Relaxed structures from a DFT study of interstitial H near the interface of Al2O3 on Al0.25Ga0.75N(0001)

They can include metastable forms and reference structures, such as a clean host or a free molecule. Learned potentials proposed many of the starting structures, and made any amorphous part.

A periodic cell (Al71Ga56H5N75O79, charge -1), relaxed in HSE06:
286
Lattice="11.4785 0 0 -0.4415 11.47 0 -0.3357 -0.4538 23.5157" pbc="T T T"
N 3.484 0.874 0.018
N 5.571 3.169 0.053
N 2.527 3.986 0.123
N 10.947 4.787 0.106
N 7.839 5.485 0.079
N 0.799 10.085 0.064
N 0.352 1.675 0.205
N 8.72 2.388 0.161
N 4.708 6.282 0.198
N 6.917 8.585 0.19
N 3.942 9.322 0.247
N 6.53 0.157 0.322
N 1.732 7.075 0.279
N 10.039 7.834 0.322
N 9.108 10.911 0.333
Al 5.165 1.45 0.727
Ga 2.18 2.169 0.724
Ga 10.473 3.003 0.747
Ga 7.343 3.709 0.688
Ga 4.315 4.459 0.763
Ga 1.217 5.246 0.794
Ga 9.571 5.992 0.801
Ga 6.532 6.756 0.777
Al 3.486 7.567 0.838
Ga 0.352 8.347 0.846
Ga 2.562 10.614 0.755
Ga 10.952 11.332 0.804
Al 8.278 0.71 0.883
Ga 8.665 9.081 0.895
Al 5.659 9.828 0.856
N 5.164 1.392 2.677
N 2.148 2.168 2.703
N 10.51 2.97 2.705
N 7.392 3.724 2.692
N 4.31 4.491 2.728
N 6.516 6.798 2.737
N 3.395 7.56 2.73
N 5.654 9.89 2.746
N 2.547 10.668 2.722
N 8.235 0.681 2.763
N 1.235 5.303 2.753
N 9.607 6.012 2.761
N 0.388 8.308 2.792
N 8.72 9.088 2.815
N 10.943 11.371 2.751
Al 6.495 0.183 3.338
Al 3.436 0.931 3.337
Ga 5.631 3.194 3.32
Ga 2.544 3.977 3.341
Ga 3.862 9.366 3.344
Ga 0.36 1.699 3.353
Ga 8.73 2.476 3.352
Ga 10.946 4.748 3.376
Ga 7.827 5.503 3.354
Ga 4.747 6.283 3.351
Al 1.678 7.045 3.369
Ga 10.065 7.805 3.379
Ga 6.947 8.578 3.402
Ga 0.804 10.117 3.395
Ga 9.158 10.889 3.39
N 6.518 0.186 5.241
N 3.401 0.906 5.257
N 0.311 1.732 5.313
N 8.781 2.483 5.313
N 5.64 3.222 5.282
N 2.542 3.985 5.295
N 10.926 4.714 5.337
N 7.809 5.551 5.311
N 4.792 6.321 5.31
N 1.664 7.043 5.269
N 10.033 7.844 5.33
N 3.837 9.395 5.297
N 0.824 10.136 5.342
N 9.17 10.847 5.344
N 6.985 8.569 5.354
Ga 8.283 0.689 5.925
Ga 5.173 1.437 5.903
Ga 2.095 2.205 5.949
Al 10.502 2.969 5.947
Ga 7.412 3.741 5.918
Ga 4.315 4.515 5.896
Ga 1.221 5.263 5.949
Ga 9.604 6.032 5.921
Al 6.529 6.812 5.91
Ga 3.428 7.59 5.915
Ga 0.346 8.335 5.933
Al 8.733 9.092 5.927
Ga 5.629 9.876 5.915
Al 2.55 10.641 5.925
Ga 11.388 -0.07 5.96
N 4.268 4.512 7.839
N 6.536 6.819 7.797
N 8.754 9.113 7.82
N 2.571 10.627 7.825
N -0.056 -0.03 7.917
N 8.283 0.722 7.885
N 5.159 1.461 7.855
N 2.06 2.253 7.926
N 10.499 2.925 7.856
N 7.437 3.714 7.87
N 1.253 5.246 7.919
N 9.622 6.023 7.861
N 3.436 7.639 7.866
N 0.349 8.332 7.879
N 5.586 9.891 7.863
Ga 5.627 3.252 8.445
Ga 4.76 6.316 8.422
Ga 6.965 8.632 8.439
Ga 6.499 0.208 8.508
Ga 3.393 0.945 8.517
Al 0.331 1.714 8.544
Al 8.752 2.467 8.463
Al 2.567 4 8.499
Ga 10.918 4.738 8.517
Ga 7.846 5.536 8.471
Ga 1.682 7.07 8.511
Ga 10.059 7.806 8.503
Al 3.857 9.394 8.475
Ga 0.811 10.112 8.531
Ga 9.195 10.9 8.495
N 8.784 2.494 10.345
N 4.777 6.303 10.34
N 5.605 3.291 10.378
N 2.644 4.029 10.412
N 7.82 5.551 10.416
N 10.061 7.775 10.442
N 6.946 8.717 10.37
N 3.855 9.435 10.373
N 9.217 10.902 10.437
N 6.458 0.225 10.472
N 3.36 0.929 10.485
N 0.306 1.718 10.489
N 10.892 4.724 10.481
N 1.701 7.066 10.469
N 0.854 10.075 10.488
Ga 7.408 3.735 10.926
Ga 5.117 1.539 11.043
Al 4.388 4.587 10.999
Ga 1.235 5.261 10.966
Ga 6.517 6.882 10.965
Ga 3.496 7.614 10.994
Ga 8.756 9.123 11.005
Al 5.599 9.919 10.99
Ga 8.288 0.708 11.051
Ga 2.079 2.28 11.088
Al 10.466 2.967 11.059
Ga 0.341 8.282 11.138
Al 2.553 10.632 11.111
Ga -0.053 -0.141 11.154
Ga 9.552 6.024 11.184
H 8.337 0.73 12.589
O 6.645 7.357 12.723
O 5.346 9.883 12.729
O 7.339 3.37 12.756
O 4.754 4.77 12.756
O 1.106 5.172 12.785
O 3.877 7.459 12.794
O 9.101 8.98 12.821
O 4.731 2.054 12.855
O 10.406 3.036 12.876
O 2.615 10.831 12.903
O 1.874 2.546 12.994
O 9.026 6.096 13.009
O 0.227 7.975 13.012
O -0.224 10.832 12.954
Al 5.701 3.397 13.64
Al 8.209 7.653 13.572
Al 8.767 2.849 13.747
Al 0.486 3.725 13.725
Al 5.345 8.263 13.704
Al 3.989 6.014 13.836
Al 4.177 10.699 13.822
Al 10.658 9.304 13.887
Al 3.312 2.235 13.992
Al 0.808 6.557 14.005
Al 1.594 -0.198 14.187
O 8.686 1.271 14.61
O -0.367 5.313 14.66
O 2.454 6.052 14.725
O 5.53 0.379 14.807
Al 9.318 5.676 14.824
O 6.971 8.559 14.758
O 4.177 3.565 14.862
O 5.142 6.773 14.899
O 4.235 9.282 14.866
O 3.071 0.769 14.996
O 0.398 0.867 15.03
O 9.481 7.54 15.01
O 6.685 2.888 15.093
O 9.008 3.928 15.07
O 0.76 9.8 15.09
O 9.502 10.184 15.089
Al 10.156 0.442 15.259
Al 7.041 1.063 15.422
O 0.86 3.353 15.44
H 0.597 7.502 15.415
O 7.505 5.81 15.592
Al 8.039 9.515 15.826
Al 6.519 7.23 16.016
Al 7.497 4.101 16.214
Al 4.507 0.738 16.346
Al -0.128 4.684 16.389
O 7.3 10.993 16.383
Al 2.311 6.267 16.477
Al 0.536 1.91 16.553
Al 4.373 3.847 16.613
Al 0.942 8.908 16.59
Al 4.014 8.99 16.558
O 10.3 1.219 16.806
O 9.757 5.655 16.835
O 2.545 8.015 16.774
Al 9.595 7.43 16.918
O 6.158 1.294 17.025
O 7.962 8.177 17.007
O 3.838 2.248 17.142
O 0.816 5.868 17.182
O 5.308 7.921 17.23
O 5.947 4.37 17.271
O 3.328 5.092 17.345
O 10.767 8.727 17.27
O 3.956 10.637 17.286
O -0.254 3.333 17.577
O 8.494 3.666 17.691
Al 7.176 0.246 17.91
O 1.521 1.308 17.982
Al 9.609 2.34 17.97
O 1.526 9.733 18.289
Al 9.085 5.209 18.579
O 8.479 1.063 18.666
Al 3.249 2.205 18.804
O 9.714 7.045 18.866
Al 5.057 7.563 18.948
Al 10.314 9.213 18.932
Al 1.535 -0.146 19.032
Al 5.884 4.523 19.081
O 5.916 10.666 19.071
O 2.097 3.557 19.233
Al 2.917 5.198 19.245
O 8.705 9.984 19.232
Al 4.097 10.549 19.198
O -0.627 10.915 19.163
Al 0.271 3.315 19.347
O 3.744 8.727 19.276
O 4.654 5.904 19.357
O 1.716 6.56 19.443
O 3.397 0.49 19.451
O 10.54 2.025 19.514
O 10.637 4.788 19.542
Al 1.931 8.365 19.491
Al 9.844 0.357 19.576
O 4.781 3.166 19.55
O 7.528 5.088 19.597
Al -0.165 6.536 19.663
Al 7.122 9.566 19.714
O 6.486 7.986 19.816
O 0.098 8.405 19.941
O 1.58 -0.371 20.996
O 6.701 1.971 21.245
O 0.54 3.481 21.236
O 3.046 4.995 21.187
O 3.99 10.522 21.193
O 9.279 0.501 21.303
O 2.036 8.591 21.333
O 3.398 2.166 21.434
Al 5.212 2.83 21.416
O 5.791 4.651 21.437
Al 3.17 0.346 21.532
O 8.921 3.742 21.492
Al 7.585 5.025 21.521
O 10.817 6.271 21.45
O 7.234 9.65 21.491
O 8.012 6.824 21.617
O 4.815 7.546 21.61
O 10.026 9.182 21.643
Al 0.468 9.504 21.614
Al 2.234 3.521 21.748
Al 10.587 4.448 21.681
Al 8.323 2.015 21.776
Al 4.463 5.794 21.832
Al 6.616 7.973 21.755
Al 3.659 8.911 21.886
Al 9.631 7.44 22.002
Al 8.74 10.368 22.027
H 0.012 1.204 22.701
H 6.219 -0.312 22.813
H 1.363 6.645 22.775

A periodic cell (Al71Ga56H5N75O79, charge -1), relaxed in HSE06:
286
Lattice="11.4785 0 0 -0.4415 11.47 0 -0.3357 -0.4538 23.5157" pbc="T T T"
N 3.511 0.894 0.047
N 5.601 3.179 0.081
N 2.537 4.005 0.147
N 10.966 4.798 0.108
N 7.862 5.492 0.088
N 0.813 10.106 0.103
N 0.372 1.687 0.215
N 8.744 2.393 0.162
N 4.726 6.285 0.224
N 6.944 8.59 0.194
N 6.548 0.162 0.324
N 1.748 7.086 0.293
N 10.066 7.844 0.322
N 3.961 9.326 0.262
N 9.129 10.915 0.325
Al 5.189 1.46 0.743
Ga 2.199 2.181 0.735
Ga 10.494 3.012 0.746
Ga 7.37 3.715 0.695
Ga 4.333 4.463 0.778
Ga 1.23 5.262 0.807
Ga 9.592 6.002 0.802
Ga 6.554 6.763 0.783
Ga 2.588 10.629 0.766
Ga 10.965 11.349 0.817
Al 8.298 0.713 0.878
Al 3.502 7.574 0.852
Ga 0.373 8.361 0.857
Ga 8.686 9.088 0.894
Al 5.679 9.831 0.855
N 5.181 1.397 2.689
N 2.16 2.175 2.715
N 10.523 2.978 2.707
N 7.408 3.73 2.7
N 4.323 4.494 2.741
N 6.531 6.802 2.743
N 3.407 7.565 2.742
N 5.669 9.895 2.748
N 2.561 10.675 2.733
N 8.249 0.685 2.761
N 1.245 5.311 2.764
N 9.621 6.02 2.763
N 0.401 8.314 2.802
N 8.735 9.094 2.816
N 10.952 11.38 2.762
Al 6.51 0.186 3.338
Al 3.45 0.937 3.341
Ga 8.744 2.479 3.35
Ga 5.647 3.199 3.323
Ga 2.555 3.984 3.345
Ga 3.877 9.372 3.345
Ga 0.371 1.708 3.355
Ga 10.956 4.754 3.377
Ga 7.841 5.508 3.354
Ga 4.76 6.288 3.353
Al 1.689 7.051 3.375
Ga 10.077 7.81 3.379
Ga 6.96 8.583 3.399
Ga 0.817 10.124 3.395
Ga 9.169 10.893 3.39
N 6.525 0.187 5.241
N 3.408 0.909 5.259
N 0.316 1.735 5.315
N 8.787 2.485 5.312
N 5.648 3.223 5.285
N 2.548 3.988 5.299
N 10.931 4.716 5.337
N 7.815 5.553 5.311
N 4.799 6.323 5.313
N 1.67 7.045 5.274
N 10.038 7.846 5.331
N 3.845 9.397 5.299
N 0.829 10.139 5.343
N 9.174 10.848 5.345
N 6.99 8.571 5.353
Ga 8.287 0.691 5.921
Ga 5.18 1.438 5.9
Ga 2.101 2.206 5.943
Al 10.506 2.971 5.943
Ga 7.418 3.743 5.914
Ga 4.322 4.516 5.892
Ga 1.226 5.263 5.946
Ga 9.608 6.033 5.916
Al 6.534 6.814 5.906
Ga 3.434 7.592 5.911
Ga 0.351 8.337 5.927
Al 8.736 9.094 5.921
Ga 5.635 9.878 5.911
Al 2.557 10.643 5.92
Ga -0.087 -0.068 5.954
N 4.268 4.51 7.835
N 6.535 6.818 7.794
N 8.748 9.111 7.814
N 2.571 10.625 7.82
N -0.059 -0.031 7.911
N 8.279 0.723 7.88
N 5.159 1.458 7.853
N 2.06 2.249 7.92
N 10.496 2.925 7.852
N 7.436 3.713 7.867
N 1.251 5.241 7.917
N 9.619 6.02 7.856
N 3.436 7.637 7.862
N 0.347 8.329 7.874
N 5.584 9.891 7.86
Ga 5.626 3.249 8.439
Ga 4.759 6.313 8.414
Ga 6.959 8.63 8.431
Ga 6.497 0.206 8.505
Ga 3.392 0.942 8.508
Al 0.33 1.715 8.529
Al 8.749 2.466 8.456
Al 2.567 3.993 8.487
Ga 10.913 4.736 8.508
Ga 7.843 5.534 8.465
Ga 1.681 7.066 8.495
Ga 10.053 7.804 8.486
Al 3.855 9.392 8.467
Ga 0.81 10.11 8.515
Ga 9.189 10.9 8.479
N 8.775 2.491 10.338
N 4.769 6.296 10.332
N 5.598 3.284 10.373
N 2.641 4.015 10.4
N 7.81 5.546 10.41
N 10.047 7.772 10.424
N 6.931 8.711 10.364
N 3.846 9.429 10.365
N 9.201 10.899 10.419
N 6.452 0.22 10.472
N 3.355 0.921 10.475
N 0.299 1.72 10.47
N 10.881 4.721 10.476
N 1.694 7.052 10.455
N 0.844 10.07 10.471
Ga 7.399 3.73 10.921
Ga 1.229 5.243 10.935
Ga 8.28 0.706 11.044
Ga 5.11 1.533 11.037
Al 10.456 2.961 11.047
Al 4.38 4.579 10.987
Ga 6.506 6.876 10.957
Ga 3.487 7.607 10.977
Ga 8.741 9.119 10.977
Al 5.587 9.915 10.987
Ga -0.068 -0.136 11.111
Ga 2.072 2.267 11.074
Ga 0.331 8.272 11.1
Al 2.542 10.626 11.095
Ga 9.54 6.023 11.173
H 8.347 0.736 12.583
O 7.323 3.359 12.75
O 4.734 4.76 12.746
O 6.621 7.349 12.718
O 5.32 9.878 12.726
O 4.716 2.045 12.85
O 1.124 5.113 12.76
O 3.854 7.449 12.778
O 9.067 8.973 12.799
O 10.392 3.01 12.866
O 2.588 10.827 12.888
O -0.269 10.858 12.911
O 1.854 2.503 12.986
O 9.009 6.094 12.998
O 0.191 7.935 12.964
Al 5.685 3.388 13.633
Al 8.184 7.644 13.569
Al 8.748 2.827 13.739
Al 0.471 3.676 13.712
Al 5.316 8.256 13.693
Al 3.964 6.004 13.819
Al 10.607 9.326 13.805
Al 4.148 10.695 13.821
Al 0.787 6.492 13.91
Al 3.298 2.221 13.986
Al 1.564 -0.195 14.143
O 8.664 1.261 14.621
O -0.381 5.284 14.622
O 2.421 6.096 14.714
O 5.504 0.369 14.809
Al 9.302 5.666 14.812
O 6.94 8.553 14.751
O 4.15 3.565 14.852
O 5.113 6.758 14.885
O 4.19 9.263 14.851
O 0.698 9.744 14.943
O 0.383 0.829 15.048
O 3.045 0.754 14.983
O 9.456 7.527 15.005
O 6.661 2.879 15.09
O 8.987 3.92 15.052
O 9.466 10.174 15.07
Al 10.132 0.429 15.271
H 0.426 7.385 15.297
Al 7.014 1.05 15.439
O 0.849 3.33 15.429
O 7.485 5.805 15.581
Al 7.998 9.521 15.823
Al 6.488 7.221 16
Al 7.486 4.093 16.201
Al 0.794 8.623 16.239
Al 4.473 0.732 16.35
Al -0.132 4.675 16.367
O 7.262 10.991 16.395
Al 2.336 6.258 16.483
Al 3.959 8.992 16.547
Al 0.529 1.891 16.574
Al 4.373 3.84 16.602
O 10.286 1.208 16.814
O 9.75 5.645 16.812
O 2.429 8.067 16.752
Al 9.566 7.422 16.92
O 6.119 1.29 17.028
O 7.941 8.178 16.999
O 3.811 2.256 17.14
O 0.796 5.916 17.107
O 5.258 7.903 17.204
O 10.817 8.712 17.243
O 5.947 4.359 17.261
O 3.339 5.099 17.337
O 3.887 10.63 17.254
O -0.257 3.336 17.566
O 8.486 3.658 17.68
Al 7.099 0.225 17.942
O 1.486 1.328 18.03
Al 9.584 2.323 17.974
Al 9.095 5.194 18.571
O 8.45 1.034 18.66
Al 3.302 2.261 18.833
O 9.716 7.047 18.832
O 1.937 9.94 18.837
Al 5.116 7.527 18.941
Al 10.326 9.196 18.922
Al 5.913 4.509 19.072
O 5.822 10.614 19.052
Al 1.536 -0.038 19.198
O 2.118 3.583 19.238
O 8.705 9.97 19.227
Al 3.794 10.455 19.171
O -0.6 10.89 19.158
Al 0.286 3.298 19.333
Al 2.953 5.206 19.28
O 4.698 5.873 19.346
O 1.724 6.529 19.438
O 3.792 8.569 19.358
O 10.53 2.013 19.502
O 10.652 4.787 19.52
Al 9.839 0.328 19.553
O 3.404 0.636 19.563
O 4.807 3.179 19.561
O 7.549 5.077 19.597
Al -0.153 6.534 19.642
Al 1.969 8.329 19.605
Al 7.085 9.586 19.703
O 6.537 7.964 19.811
O 0.125 8.381 19.874
O 1.52 -0.247 21.134
O 0.559 3.482 21.23
O 3.067 5.024 21.208
O 3.896 10.498 21.189
O 9.293 0.495 21.29
O 6.723 1.989 21.259
Al 5.236 2.845 21.448
O 10.834 6.27 21.433
O 1.996 8.556 21.429
O 3.44 2.23 21.517
O 8.946 3.745 21.494
O 5.815 4.658 21.465
Al 7.608 5.026 21.529
O 7.245 9.654 21.485
Al 3.186 0.401 21.557
O 8.045 6.823 21.623
O 4.848 7.541 21.645
O 10.069 9.188 21.635
Al 10.609 4.452 21.682
Al 6.644 7.972 21.748
Al 0.488 9.567 21.67
Al 8.349 2.015 21.775
Al 2.249 3.552 21.775
Al 4.493 5.799 21.866
Al 3.657 8.893 21.895
Al 9.664 7.444 22.002
Al 8.759 10.365 22.016
H 0.048 1.199 22.711
H 6.235 -0.303 22.815
H 1.383 6.669 22.79
